Relaxed structures from a DFT study of B substituting for Si at the coincidence interface of Si-terminated CoSi2(111) with Si-terminated 3C-SiC(111)

They can include metastable forms and reference structures, such as a clean host or a free molecule. Learned potentials proposed many of the starting structures, and made any amorphous part.

A slab (BC52Co36Si123, net moment 1 μB), relaxed in r2SCAN with the first 53 atoms held:
212
Lattice="11.2757 0 0 -5.6379 9.765 0 0 0 33.52" pbc="T T F"
Si 0.004 0 13.895
Si 6.061 1.487 14.012
Si 0.769 2.977 14.017
Si 3.901 3.776 14.012
Si 6.963 4.503 14.012
Si -1.332 5.278 14.03
Si 1.738 5.97 14.03
Si -3.438 7.615 14.017
Si -0.395 8.283 14.03
Si 2.681 8.939 14.017
Si 2.999 0.852 14.07
Si 9.044 2.168 14.07
Si 4.882 6.745 14.07
C 9.593 0.386 14.632
C 1.181 1.268 14.632
C -0.994 3.494 14.591
C 2.13 4.197 14.561
C -3.062 5.826 14.561
C 3.115 7.154 14.591
C 6.151 8.112 14.632
C -2.11 8.883 14.591
C 0.944 9.508 14.561
C 4.352 2.074 14.696
C 7.309 2.729 14.696
C 5.264 4.963 14.696
C 0.004 6.51 14.671
Si 5.642 3.255 16.244
Si 0.004 0 16.348
Si -1.45 3.329 16.417
Si 2.08 3.745 16.365
Si -3.429 6.095 16.365
Si 3.485 6.842 16.417
Si -2.024 9.36 16.417
Si 1.361 9.69 16.365
Si 0.004 6.51 16.596
Co 0.56 2.131 16.913
Co 3.724 2.077 16.869
Co 7.621 2.183 16.869
Co 5.58 5.505 16.869
Co -4.067 8.218 16.913
Co 3.518 9.182 16.913
Co -1.726 5.23 17.536
Co 1.977 5.653 17.536
Co -0.24 8.648 17.536
Si 2.005 0.775 17.835
Si 9.608 1.346 17.835
Si 5.312 7.645 17.835
Si 5.624 1.184 17.851
Si 0.259 4.25 17.872
Si 3.857 4.306 17.851
Si 7.444 4.276 17.851
Si -2.081 7.419 17.872
Si 1.834 7.861 17.872
Si 0 -0.001 6.504
Si 3.037 0.752 6.504
Si 6.074 1.502 6.512
Si 9.109 2.252 6.503
Si 0.878 3.01 6.504
Si 3.914 3.759 6.513
Si 6.946 4.509 6.514
Si -1.298 5.26 6.5
Si 1.74 6.007 6.501
Si 4.777 6.759 6.506
Si -3.462 7.508 6.505
Si -0.429 8.264 6.5
Si 2.599 9.009 6.505
C 9.538 0.496 7.092
C 1.301 1.254 7.091
C 4.338 2.002 7.103
C 7.377 2.755 7.103
C -0.861 3.506 7.087
C 2.179 4.26 7.102
C 5.214 5.01 7.108
C -3.026 5.757 7.104
C 0.006 6.51 7.09
C 3.041 7.257 7.092
C 6.081 8.011 7.093
C -2.161 8.764 7.091
C 0.868 9.514 7.103
Si 9.538 0.494 8.994
Si 1.3 1.259 8.994
Si 4.335 2.005 9.007
Si 7.377 2.75 9.007
Si -0.864 3.506 8.991
Si 2.174 4.265 9.006
Si 5.214 5.011 9.01
Si -3.023 5.756 9.007
Si 0.005 6.51 8.994
Si 3.04 7.258 8.995
Si 6.084 8.012 8.995
Si -2.161 8.765 8.994
Si 0.865 9.511 9.006
C 4.766 0.251 9.623
C 7.804 0.992 9.617
C -0.443 1.754 9.595
C 2.599 2.514 9.616
C 5.641 3.255 9.615
C 8.682 3.998 9.622
C 0.434 4.76 9.608
C 3.479 5.516 9.624
C 6.522 6.261 9.618
C -1.725 7.013 9.61
C 1.305 7.757 9.61
C 4.345 8.502 9.597
C -3.891 9.274 9.596
Si 4.756 0.255 11.525
Si 7.802 0.972 11.515
Si -0.453 1.753 11.487
Si 2.584 2.526 11.515
Si 5.642 3.255 11.508
Si 8.683 3.988 11.525
Si 0.426 4.761 11.507
Si 3.487 5.523 11.525
Si 6.54 6.268 11.516
Si -1.722 7.02 11.508
Si 1.308 7.75 11.508
Si 4.352 8.493 11.488
Si -3.887 9.284 11.487
C 0.004 0 12.04
C 3.019 0.794 12.146
C 6.059 1.5 12.123
C 9.085 2.214 12.146
C 0.829 3.007 12.113
C 3.913 3.772 12.123
C 6.954 4.494 12.123
C -1.302 5.266 12.13
C 1.734 6.001 12.13
C 4.822 6.758 12.146
C -3.442 7.547 12.114
C -0.421 8.264 12.131
C 2.625 8.977 12.113
Si 0.17 2.135 19.308
Si 3.745 2.13 19.304
Si 7.565 2.177 19.305
Si 5.614 5.462 19.305
Si -3.869 8.554 19.308
Si 3.708 8.841 19.309
Si 1.865 5.364 19.68
Si -1.926 5.47 19.68
Si 0.062 8.704 19.68
Co 1.924 0.948 20.117
Co 5.684 1.139 20.113
Co 9.499 1.19 20.117
Co -0.045 4.292 20.145
Co 3.783 4.281 20.11
Co 7.454 4.353 20.112
Co 1.944 7.581 20.144
Co 5.502 7.63 20.117
Co -1.896 7.661 20.146
Si 7.592 0.067 20.929
Si 1.901 3.161 20.929
Si 7.427 6.542 20.929
Si 0.003 0.002 21.028
Si 3.817 0.05 20.991
Si 5.639 3.258 20.959
Si 9.329 3.281 20.991
Si 3.773 6.442 20.989
Si 0.001 6.511 20.988
Si 1.891 1.056 22.473
Si 5.656 1.11 22.455
Si 9.423 1.108 22.474
Si -0.006 4.34 22.472
Si 3.776 4.319 22.454
Si 7.495 4.342 22.455
Si -1.872 7.607 22.472
Si 1.889 7.59 22.471
Si 5.612 7.605 22.474
Co 3.804 0.014 23.244
Co 7.524 0.01 23.198
Co 1.889 3.252 23.198
Co 5.642 3.257 23.246
Co 9.37 3.287 23.244
Co 0.004 6.512 23.235
Co 3.751 6.47 23.242
Co 7.514 6.51 23.198
Co 0.004 0.002 23.43
Si -0.007 2.245 23.96
Si 3.768 2.177 24.043
Si 7.516 2.174 24.043
Si -1.875 5.447 24.042
Si 1.867 5.417 24.041
Si 5.643 5.422 24.042
Si 3.705 8.635 23.959
Si -3.685 8.656 23.961
Si 0.022 8.673 24.042
Si 3.762 0 25.535
Si -1.872 3.259 25.535
Si 1.873 3.253 25.516
Si -3.754 6.525 25.516
Si 0.004 6.513 25.519
Si 3.759 6.516 25.533
Si 1.894 9.763 25.516
Si 5.642 3.258 25.557
Co 0.004 2.03 26.209
Co -3.877 8.754 26.21
Co 3.889 8.756 26.208
Co 3.762 2.18 26.344
Co 7.516 2.169 26.344
Co -1.875 5.437 26.333
Co 1.877 5.424 26.332
Co 5.648 5.426 26.343
Co 0.013 8.68 26.333
B 0.005 0.004 26.638
Si 1.904 1.099 26.921
Si 9.382 1.1 26.924
Si 0.002 4.257 26.918
Si -1.946 7.644 26.919
Si 1.962 7.638 26.918
Si 5.643 7.576 26.921
Si 5.64 1.082 26.98
Si 3.76 4.348 26.98
Si 7.529 4.344 26.979

A slab (BC52Co36Si123, net moment 1.9 μB), relaxed in r2SCAN with the first 53 atoms held:
212
Lattice="11.2757 0 0 -5.6379 9.765 0 0 0 33.52" pbc="T T F"
Si 0.004 0 13.895
Si 6.061 1.487 14.012
Si 0.769 2.977 14.017
Si 3.901 3.776 14.012
Si 6.963 4.503 14.012
Si -1.332 5.278 14.03
Si 1.738 5.97 14.03
Si -3.438 7.615 14.017
Si -0.395 8.283 14.03
Si 2.681 8.939 14.017
Si 2.999 0.852 14.07
Si 9.044 2.168 14.07
Si 4.882 6.745 14.07
C 9.593 0.386 14.632
C 1.181 1.268 14.632
C -0.994 3.494 14.591
C 2.13 4.197 14.561
C -3.062 5.826 14.561
C 3.115 7.154 14.591
C 6.151 8.112 14.632
C -2.11 8.883 14.591
C 0.944 9.508 14.561
C 4.352 2.074 14.696
C 7.309 2.729 14.696
C 5.264 4.963 14.696
C 0.004 6.51 14.671
Si 5.642 3.255 16.244
Si 0.004 0 16.348
Si -1.45 3.329 16.417
Si 2.08 3.745 16.365
Si -3.429 6.095 16.365
Si 3.485 6.842 16.417
Si -2.024 9.36 16.417
Si 1.361 9.69 16.365
Si 0.004 6.51 16.596
Co 0.56 2.131 16.913
Co 3.724 2.077 16.869
Co 7.621 2.183 16.869
Co 5.58 5.505 16.869
Co -4.067 8.218 16.913
Co 3.518 9.182 16.913
Co -1.726 5.23 17.536
Co 1.977 5.653 17.536
Co -0.24 8.648 17.536
Si 2.005 0.775 17.835
Si 9.608 1.346 17.835
Si 5.312 7.645 17.835
Si 5.624 1.184 17.851
Si 0.259 4.25 17.872
Si 3.857 4.306 17.851
Si 7.444 4.276 17.851
Si -2.081 7.419 17.872
Si 1.834 7.861 17.872
B 1.306 1.257 5.541
Si 0.053 0.047 6.509
Si 2.976 0.773 6.511
Si 6.063 1.5 6.5
Si 9.106 2.252 6.48
Si 0.888 2.945 6.509
Si 3.91 3.762 6.49
Si 6.945 4.51 6.505
Si -1.29 5.254 6.487
Si 1.735 6.005 6.487
Si 4.778 6.768 6.492
Si -3.459 7.508 6.482
Si -0.434 8.273 6.487
Si 2.609 9.011 6.491
C 9.561 0.503 7.064
C 4.318 2.002 7.079
C 7.37 2.752 7.091
C -0.852 3.491 7.064
C 2.168 4.243 7.073
C 5.212 5.016 7.095
C -3.021 5.755 7.091
C 0.003 6.515 7.08
C 3.04 7.256 7.082
C 6.088 8.031 7.066
C -2.176 8.78 7.066
C 0.873 9.516 7.092
C 1.304 1.256 7.328
Si 9.547 0.499 8.984
Si 4.325 2.006 8.999
Si 7.375 2.749 8.996
Si -0.861 3.5 8.984
Si 2.17 4.258 8.995
Si 5.213 5.013 8.998
Si -3.023 5.757 8.996
Si 0.004 6.511 8.986
Si 3.04 7.259 8.986
Si 6.088 8.021 8.985
Si -2.17 8.771 8.985
Si 0.865 9.512 8.998
Si 1.301 1.26 9.109
C 4.763 0.253 9.613
C 7.807 0.992 9.605
C -0.457 1.76 9.631
C 5.638 3.254 9.603
C 8.683 3.998 9.61
C 0.433 4.759 9.599
C 3.476 5.514 9.612
C 6.522 6.264 9.605
C -1.726 7.017 9.599
C 1.304 7.758 9.603
C 4.347 8.505 9.587
C -3.888 9.261 9.632
C 2.608 2.526 9.653
Si 4.754 0.256 11.521
Si 7.801 0.972 11.509
Si -0.465 1.757 11.505
Si 2.592 2.535 11.533
Si 5.641 3.256 11.501
Si 8.682 3.988 11.518
Si 0.426 4.76 11.502
Si 3.486 5.523 11.519
Si 6.539 6.269 11.509
Si -1.722 7.02 11.502
Si 1.308 7.751 11.503
Si 4.353 8.495 11.482
Si -3.885 9.273 11.505
C 0.002 0 12.045
C 6.058 1.5 12.119
C 0.829 3.009 12.118
C 3.918 3.778 12.13
C 6.953 4.495 12.117
C -1.302 5.266 12.126
C 1.734 6.002 12.127
C 4.821 6.759 12.14
C -3.441 7.54 12.121
C -0.421 8.264 12.128
C 2.624 8.977 12.11
C 3.019 0.794 12.151
C 9.076 2.216 12.153
Si 0.17 2.131 19.308
Si 3.746 2.13 19.304
Si 7.564 2.176 19.305
Si 5.614 5.46 19.305
Si -3.871 8.555 19.308
Si 3.711 8.842 19.309
Si 1.862 5.362 19.68
Si -1.922 5.472 19.68
Si 0.064 8.697 19.68
Co 1.93 0.951 20.113
Co 5.684 1.131 20.114
Co 9.493 1.192 20.114
Co -0.045 4.287 20.145
Co 3.779 4.282 20.113
Co 7.46 4.354 20.114
Co 1.949 7.58 20.143
Co 5.503 7.622 20.113
Co -1.898 7.663 20.145
Si 7.595 0.061 20.936
Si 1.898 3.16 20.936
Si 5.641 3.256 20.932
Si 7.431 6.544 20.936
Si 0.004 0 21.02
Si 3.815 0.045 20.999
Si 9.334 3.279 20.999
Si 3.773 6.444 20.997
Si 0.002 6.51 20.983
Si 1.893 1.055 22.469
Si 5.657 1.098 22.454
Si 9.422 1.108 22.47
Si -0.005 4.331 22.476
Si 3.768 4.323 22.453
Si 7.504 4.346 22.453
Si -1.878 7.608 22.476
Si 1.896 7.592 22.476
Si 5.612 7.602 22.469
Co 7.525 0.002 23.215
Co 1.884 3.252 23.214
Co 5.643 3.255 23.211
Co -3.756 6.513 23.215
Co 0.005 6.511 23.217
Co 3.804 0.004 23.259
Co -1.898 3.289 23.261
Co 3.747 6.474 23.258
Co 0.005 0 23.385
Si -0.006 2.203 23.993
Si 3.767 2.174 24.023
Si 7.519 2.172 24.025
Si 5.644 5.422 24.023
Si -3.719 8.675 23.993
Si 3.741 8.653 23.992
Si -1.867 5.45 24.053
Si 1.861 5.419 24.05
Si 0.022 8.663 24.053
Si -1.87 3.26 25.55
Si 1.877 3.251 25.53
Si 5.643 3.256 25.503
Si -3.753 6.521 25.531
Si 0.008 6.51 25.457
Si 3.76 6.511 25.548
Si -1.874 9.761 25.548
Si 1.892 9.761 25.532
Co 0.004 1.977 26.234
Co -3.924 8.78 26.233
Co 3.933 8.777 26.233
Co 3.795 2.193 26.307
Co 7.488 2.187 26.309
Co 5.648 5.388 26.308
Co -1.819 5.468 26.365
Co 1.826 5.452 26.363
Co 0.011 8.614 26.365
Si 1.972 1.138 26.93
Si 9.314 1.136 26.933
Si 5.643 7.494 26.932
Si 5.643 1.057 26.973
Si 0.004 4.13 26.961
Si 3.74 4.355 26.971
Si 7.549 4.356 26.973
Si -2.061 7.705 26.962
Si 2.067 7.7 26.96

A slab (BC52Co36Si123, net moment 1 μB), relaxed in r2SCAN with the first 53 atoms held:
212
Lattice="11.2757 0 0 -5.6379 9.765 0 0 0 33.52" pbc="T T F"
Si 0.004 0 13.895
Si 6.061 1.487 14.012
Si 0.769 2.977 14.017
Si 3.901 3.776 14.012
Si 6.963 4.503 14.012
Si -1.332 5.278 14.03
Si 1.738 5.97 14.03
Si -3.438 7.615 14.017
Si -0.395 8.283 14.03
Si 2.681 8.939 14.017
Si 2.999 0.852 14.07
Si 9.044 2.168 14.07
Si 4.882 6.745 14.07
C 9.593 0.386 14.632
C 1.181 1.268 14.632
C -0.994 3.494 14.591
C 2.13 4.197 14.561
C -3.062 5.826 14.561
C 3.115 7.154 14.591
C 6.151 8.112 14.632
C -2.11 8.883 14.591
C 0.944 9.508 14.561
C 4.352 2.074 14.696
C 7.309 2.729 14.696
C 5.264 4.963 14.696
C 0.004 6.51 14.671
Si 5.642 3.255 16.244
Si 0.004 0 16.348
Si -1.45 3.329 16.417
Si 2.08 3.745 16.365
Si -3.429 6.095 16.365
Si 3.485 6.842 16.417
Si -2.024 9.36 16.417
Si 1.361 9.69 16.365
Si 0.004 6.51 16.596
Co 0.56 2.131 16.913
Co 3.724 2.077 16.869
Co 7.621 2.183 16.869
Co 5.58 5.505 16.869
Co -4.067 8.218 16.913
Co 3.518 9.182 16.913
Co -1.726 5.23 17.536
Co 1.977 5.653 17.536
Co -0.24 8.648 17.536
Si 2.005 0.775 17.835
Si 9.608 1.346 17.835
Si 5.312 7.645 17.835
Si 5.624 1.184 17.851
Si 0.259 4.25 17.872
Si 3.857 4.306 17.851
Si 7.444 4.276 17.851
Si -2.081 7.419 17.872
Si 1.834 7.861 17.872
Si 3.037 0.752 6.504
Si 6.074 1.502 6.512
Si 9.109 2.252 6.503
Si 0.878 3.01 6.504
Si 3.914 3.759 6.513
Si 6.946 4.509 6.514
Si -1.297 5.26 6.5
Si 1.74 6.007 6.501
Si 4.777 6.758 6.506
Si -3.462 7.508 6.505
Si -0.428 8.263 6.5
Si 2.599 9.009 6.505
Si -5.638 9.764 6.504
C 9.538 0.496 7.092
C 1.301 1.254 7.091
C 4.338 2.002 7.103
C 7.377 2.754 7.103
C -0.861 3.506 7.087
C 2.179 4.259 7.102
C 5.214 5.01 7.108
C -3.026 5.757 7.104
C 0.007 6.51 7.09
C 3.041 7.257 7.092
C 6.081 8.011 7.093
C -2.161 8.764 7.091
C 0.868 9.514 7.103
Si 9.539 0.494 8.994
Si 1.3 1.259 8.994
Si 4.335 2.005 9.007
Si 7.377 2.749 9.007
Si -0.864 3.506 8.991
Si 2.174 4.264 9.006
Si 5.214 5.011 9.01
Si -3.023 5.756 9.007
Si 0.005 6.51 8.994
Si 3.04 7.258 8.994
Si 6.084 8.012 8.995
Si -2.161 8.764 8.994
Si 0.865 9.51 9.006
C 4.766 0.251 9.623
C 7.804 0.992 9.617
C -0.443 1.754 9.595
C 2.599 2.514 9.616
C 5.641 3.254 9.615
C 8.683 3.998 9.622
C 0.434 4.76 9.608
C 3.479 5.516 9.624
C 6.523 6.261 9.618
C -1.725 7.013 9.61
C 1.305 7.757 9.61
C 4.345 8.502 9.597
C -3.89 9.274 9.596
Si 4.756 0.255 11.525
Si 7.802 0.972 11.515
Si -0.453 1.754 11.487
Si 2.584 2.526 11.515
Si 5.642 3.255 11.508
Si 8.683 3.988 11.525
Si 0.425 4.761 11.507
Si 3.487 5.522 11.525
Si 6.54 6.268 11.516
Si -1.722 7.02 11.508
Si 1.308 7.75 11.508
Si 4.352 8.493 11.488
Si -3.887 9.284 11.487
C 0.004 0 12.04
C 3.019 0.794 12.146
C 6.059 1.499 12.123
C 9.085 2.214 12.145
C 0.829 3.007 12.113
C 3.913 3.772 12.123
C 6.954 4.494 12.123
C -1.302 5.266 12.13
C 1.734 6.001 12.13
C 4.822 6.758 12.146
C -3.442 7.547 12.114
C -0.42 8.263 12.131
C 2.625 8.977 12.113
Si 0.163 2.127 19.308
Si 3.752 2.129 19.292
Si 7.543 2.17 19.294
Si 5.608 5.436 19.299
Si -3.859 8.547 19.316
Si 3.702 8.819 19.314
Si 1.866 5.344 19.68
Si -1.939 5.435 19.69
Si 0.04 8.675 19.686
Co 1.938 0.954 20.09
Co 5.675 1.11 20.122
Co 9.47 1.193 20.078
Co 3.778 4.27 20.129
Co 1.925 7.561 20.138
Co 5.503 7.595 20.078
Co -0.029 4.265 20.179
Co 7.425 4.324 20.152
Co -1.908 7.638 20.189
Si 7.592 0.043 20.923
Si 1.899 3.145 20.946
Si 7.418 6.52 20.937
Si 5.629 9.752 20.905
Si 3.797 0.025 21.003
Si 5.625 3.23 20.987
Si 9.322 3.269 20.998
Si 3.767 6.443 20.979
Si -0.012 6.484 21.004
Si 1.875 1.032 22.415
Si 5.664 1.076 22.44
Si 9.414 1.087 22.429
Si 3.762 4.315 22.448
Si 5.606 7.586 22.431
Si 0.024 4.29 22.513
Si 7.459 4.304 22.503
Si -1.887 7.631 22.52
Si 1.89 7.577 22.467
Co -0.005 6.49 23.248
Co 3.754 6.474 23.242
Co 7.501 6.505 23.214
Co 5.634 9.748 23.206
Co 1.898 9.752 23.201
Co 3.776 0.135 23.318
B 3.761 2.164 23.339
Co 1.985 3.149 23.277
Co 5.523 3.167 23.323
Co 9.379 3.252 23.253
Si -0.023 2.146 24.011
Si 7.53 2.145 24.026
Si 1.87 5.407 24.027
Si 5.637 5.42 24.025
Si -3.767 8.664 24.01
Si 0.024 8.655 24.024
Si 3.762 8.654 24.023
Si -1.891 5.421 24.053
Co 3.755 2.143 25.315
Si 9.391 3.228 25.549
Si 0.006 6.494 25.542
Si 3.751 6.504 25.537
Si 7.502 6.498 25.53
Si 1.894 9.737 25.516
Si 5.622 9.739 25.516
Si 1.792 3.285 25.553
Si 5.718 3.284 25.58
Si -1.876 9.641 25.57
Co 0.004 2.159 26.309
Co 7.507 2.156 26.324
Co -1.89 5.41 26.343
Co 1.868 5.388 26.33
Co 5.644 5.396 26.324
Co -3.752 8.659 26.309
Co -0.006 8.659 26.326
Co 3.758 8.664 26.322
Si 1.903 1.079 26.741
Si 5.613 1.074 26.76
Si 3.753 4.29 26.761
Si 9.397 1.065 26.983
Si -0.036 4.335 26.991
Si 7.543 4.334 26.992
Si -1.88 7.548 26.995
Si 1.883 7.571 26.997
Si 5.632 7.58 26.983

A slab (BC52Co36Si123, net moment 1 μB), relaxed in r2SCAN with the first 53 atoms held:
212
Lattice="11.2757 0 0 -5.6379 9.765 0 0 0 33.52" pbc="T T F"
Si 0.004 0 13.895
Si 6.061 1.487 14.012
Si 0.769 2.977 14.017
Si 3.901 3.776 14.012
Si 6.963 4.503 14.012
Si -1.332 5.278 14.03
Si 1.738 5.97 14.03
Si -3.438 7.615 14.017
Si -0.395 8.283 14.03
Si 2.681 8.939 14.017
Si 2.999 0.852 14.07
Si 9.044 2.168 14.07
Si 4.882 6.745 14.07
C 9.593 0.386 14.632
C 1.181 1.268 14.632
C -0.994 3.494 14.591
C 2.13 4.197 14.561
C -3.062 5.826 14.561
C 3.115 7.154 14.591
C 6.151 8.112 14.632
C -2.11 8.883 14.591
C 0.944 9.508 14.561
C 4.352 2.074 14.696
C 7.309 2.729 14.696
C 5.264 4.963 14.696
C 0.004 6.51 14.671
Si 5.642 3.255 16.244
Si 0.004 0 16.348
Si -1.45 3.329 16.417
Si 2.08 3.745 16.365
Si -3.429 6.095 16.365
Si 3.485 6.842 16.417
Si -2.024 9.36 16.417
Si 1.361 9.69 16.365
Si 0.004 6.51 16.596
Co 0.56 2.131 16.913
Co 3.724 2.077 16.869
Co 7.621 2.183 16.869
Co 5.58 5.505 16.869
Co -4.067 8.218 16.913
Co 3.518 9.182 16.913
Co -1.726 5.23 17.536
Co 1.977 5.653 17.536
Co -0.24 8.648 17.536
Si 2.005 0.775 17.835
Si 9.608 1.346 17.835
Si 5.312 7.645 17.835
Si 5.624 1.184 17.851
Si 0.259 4.25 17.872
Si 3.857 4.306 17.851
Si 7.444 4.276 17.851
Si -2.081 7.419 17.872
Si 1.834 7.861 17.872
Si 3.037 0.752 6.504
Si 6.074 1.502 6.512
Si 9.109 2.252 6.503
Si 0.878 3.01 6.504
Si 3.914 3.759 6.513
Si 6.946 4.509 6.514
Si -1.298 5.26 6.5
Si 1.74 6.007 6.501
Si 4.777 6.758 6.506
Si -3.462 7.508 6.505
Si -0.429 8.263 6.5
Si 2.599 9.009 6.505
Si -5.638 9.764 6.504
C 9.538 0.496 7.092
C 1.301 1.254 7.091
C 4.338 2.002 7.103
C 7.377 2.754 7.103
C -0.861 3.506 7.087
C 2.179 4.259 7.102
C 5.214 5.01 7.108
C -3.026 5.757 7.105
C 0.006 6.51 7.09
C 3.041 7.257 7.092
C 6.081 8.011 7.093
C -2.161 8.764 7.091
C 0.868 9.514 7.103
Si 9.538 0.494 8.994
Si 1.3 1.259 8.994
Si 4.335 2.005 9.007
Si 7.377 2.75 9.007
Si -0.864 3.506 8.991
Si 2.174 4.264 9.006
Si 5.214 5.011 9.01
Si -3.023 5.756 9.007
Si 0.005 6.51 8.994
Si 3.04 7.258 8.995
Si 6.084 8.012 8.995
Si -2.161 8.765 8.994
Si 0.865 9.51 9.006
C 4.766 0.251 9.623
C 7.804 0.992 9.617
C -0.443 1.754 9.595
C 2.599 2.514 9.616
C 5.641 3.255 9.615
C 8.682 3.998 9.622
C 0.434 4.76 9.608
C 3.479 5.516 9.624
C 6.523 6.261 9.618
C -1.725 7.013 9.61
C 1.305 7.757 9.61
C 4.345 8.502 9.597
C -3.891 9.274 9.596
Si 4.756 0.255 11.525
Si 7.802 0.972 11.515
Si -0.453 1.753 11.487
Si 2.584 2.526 11.515
Si 5.642 3.255 11.508
Si 8.683 3.988 11.525
Si 0.426 4.761 11.507
Si 3.487 5.523 11.525
Si 6.54 6.268 11.516
Si -1.722 7.02 11.508
Si 1.308 7.75 11.508
Si 4.352 8.493 11.488
Si -3.887 9.284 11.488
C 0.004 0 12.04
C 3.019 0.794 12.146
C 6.059 1.5 12.123
C 9.085 2.214 12.145
C 0.829 3.007 12.113
C 3.913 3.772 12.123
C 6.954 4.494 12.123
C -1.302 5.266 12.13
C 1.734 6.001 12.13
C 4.822 6.758 12.146
C -3.442 7.547 12.114
C -0.421 8.264 12.131
C 2.624 8.977 12.113
Si 0.168 2.137 19.303
Si 3.754 2.141 19.296
Si 7.548 2.185 19.325
Si 5.611 5.452 19.297
Si -3.859 8.558 19.31
Si 3.705 8.833 19.311
Si 1.864 5.364 19.677
Si -1.935 5.463 19.68
Si 0.06 8.707 19.682
Co 1.943 0.968 20.083
Co 9.49 1.194 20.102
Co -0.053 4.291 20.14
Co 3.78 4.284 20.118
Co 1.937 7.583 20.143
Co 5.504 7.609 20.091
Co 5.663 1.132 20.152
Co 7.445 4.37 20.152
Co -1.889 7.649 20.153
Si 0.007 0.002 20.927
Si 7.593 0.068 20.934
Si 1.895 3.167 20.923
Si 7.425 6.548 20.944
Si 3.799 0.037 21.004
Si 5.633 3.256 20.969
Si 9.323 3.278 20.997
Si 3.763 6.449 20.983
Si 0.005 6.505 20.988
Si 1.89 1.063 22.407
Si 5.593 7.601 22.413
Si 5.618 1.077 22.506
Si 9.458 1.082 22.465
Si -0.003 4.327 22.468
Si 3.761 4.328 22.462
Si 7.503 4.384 22.501
Si -1.873 7.599 22.46
Si 1.895 7.595 22.47
Co 7.541 0.01 23.206
Co 1.876 3.23 23.199
Co 5.64 3.255 23.247
Co 0.004 6.508 23.235
Co 3.753 6.494 23.245
Co 9.384 3.265 23.25
Co -3.776 6.663 23.272
B -3.747 8.697 23.321
Co -5.519 9.697 23.283
Co -1.98 9.701 23.318
Si -0.007 2.181 24.013
Si 3.761 2.179 24.019
Si 7.523 2.169 24.04
Si -1.874 5.433 24.024
Si 1.875 5.409 24.042
Si 5.628 5.422 24.02
Si 0.032 8.677 24.023
Si 3.755 8.672 24.01
Co -3.744 8.69 25.297
Si 11.197 0.051 25.548
Si -1.863 3.266 25.545
Si 1.883 3.267 25.513
Si 7.526 6.423 25.55
Si 0.023 6.502 25.529
Si 3.746 6.502 25.537
Si 1.892 9.758 25.524
Si 3.862 0.049 25.572
Si 5.634 3.265 25.555
Co 0.002 2.16 26.313
Co 3.771 2.166 26.317
Co 7.522 2.17 26.325
Co -1.891 5.432 26.325
Co 1.884 5.413 26.345
Co 5.662 5.43 26.316
Co 0.015 8.696 26.326
Co 3.773 8.695 26.31
Si 1.887 1.054 26.741
Si 5.673 7.616 26.741
Si -1.884 7.61 26.763
Si 5.675 1.104 26.991
Si 9.376 1.105 26.979
Si -0.003 4.342 26.997
Si 3.768 4.345 26.991
Si 7.526 4.309 26.984
Si 1.892 7.588 26.997
